Relaxed structures from a DFT study of cleavage through a sheet of Cu on Fe sites in the (110) plane of Fe (Im-3m); 4.55 Cu per nm² or 1 per 4 primitive cells of the plane, neutral cell, cut between atomic planes 1.97 Å apart

They can include metastable forms, forms that only their symmetry keeps from distorting, and reference structures, such as a clean host or a free molecule. Many lattices were held, and may come from another functional. Learned potentials proposed many of the starting structures, and made any amorphous part.

A slab (7 Fe atoms, net moment 15.7 μB), relaxed in PBEsol with the first atom held:
7
Lattice="2.4145 0 0 -0.8048 2.2764 0 0 0 24.3" pbc="T T F"
Fe 0 0 12.165
Fe 0.806 1.147 6.269
Fe -0.002 0.007 8.228
Fe 0.803 1.142 10.203
Fe 0.806 1.135 14.126
Fe -0.803 2.271 16.102
Fe 0.804 1.13 18.061

A slab (28 Fe atoms, net moment 61.9 μB), relaxed in PBEsol with the first 4 atoms held:
28
Lattice="4.829 0 0 -1.6097 4.5528 0 0 0 24.3" pbc="T T F"
Fe 2.414 0 12.164
Fe 4.828 0 12.164
Fe 1.609 2.276 12.164
Fe 4.024 2.276 12.164
Fe 0.804 1.144 6.274
Fe 3.218 1.141 6.274
Fe -0.001 3.42 6.274
Fe 2.413 3.417 6.274
Fe 2.413 0.003 8.232
Fe 4.827 0.003 8.232
Fe 1.608 2.279 8.232
Fe 4.023 2.279 8.232
Fe 0.803 1.14 10.204
Fe 3.218 1.14 10.204
Fe -0.001 3.416 10.204
Fe 2.413 3.416 10.204
Fe 0.805 1.136 14.124
Fe 3.22 1.136 14.124
Fe 0 3.412 14.124
Fe 2.415 3.412 14.124
Fe 1.61 2.273 16.096
Fe 4.025 2.273 16.096
Fe 0.805 4.549 16.096
Fe 3.22 4.549 16.096
Fe 0.805 1.135 18.054
Fe 3.219 1.132 18.054
Fe 0 3.411 18.054
Fe 2.414 3.408 18.054

A slab (1 Cu and 27 Fe atoms, net moment 60.2 μB), relaxed in PBEsol with the first 4 atoms held:
28
Lattice="4.829 0 0 -1.6097 4.5528 0 0 0 24.3" pbc="T T F"
Fe 2.414 0 12.164
Fe 4.828 0 12.164
Fe 1.609 2.276 12.164
Fe 4.024 2.276 12.164
Fe 0.804 1.138 6.281
Fe 3.219 1.138 6.285
Fe -0.001 3.415 6.285
Fe 2.414 3.415 6.278
Fe 2.414 0 8.236
Fe 4.828 0 8.241
Fe 1.609 2.276 8.241
Fe 4.023 2.277 8.236
Fe 0.804 1.138 10.206
Fe 3.219 1.138 10.211
Fe -0.001 3.415 10.211
Fe 2.414 3.415 10.208
Fe 0.804 1.138 14.12
Fe 3.219 1.138 14.128
Fe -0.001 3.415 14.128
Fe 2.414 3.415 14.124
Fe 0.009 0.013 16.091
Fe 1.6 2.263 16.091
Fe 4.01 2.286 16.113
Fe 0.817 4.544 16.113
Fe 0.804 1.138 18.045
Fe 3.219 1.138 18.07
Fe -0.001 3.415 18.07
Cu 2.414 3.415 18.068

A periodic cell of the crystal with a sheet of the guest (CuFe27, net moment 56.8 μB), relaxed in PBEsol with its height free:
{"group": "C2/m", "cell": {"a": 5.576, "b": 7.886, "c": 13.9, "beta": 95.76}, "sites": [["Cu", "2a", 0, 0, 0], ["Fe", "2b", 0, 0.5, 0], ["Fe", "4e", 0.25, 0.25, 0], ["Fe", "4i", 0.0716, 0, 0.2862], ["Fe", "4i", 0.0718, 0.5, 0.2871], ["Fe", "4i", 0.1425, 0, 0.5713], ["Fe", "4i", 0.143, 0.5, 0.5713], ["Fe", "4i", 0.2116, 0.5, 0.8558], ["Fe", "4i", 0.2163, 0, 0.8558], ["Fe", "8j", 0.0356, 0.2486, 0.1423], ["Fe", "8j", 0.1073, 0.2499, 0.4289], ["Fe", "8j", 0.1785, 0.25, 0.7144]]}
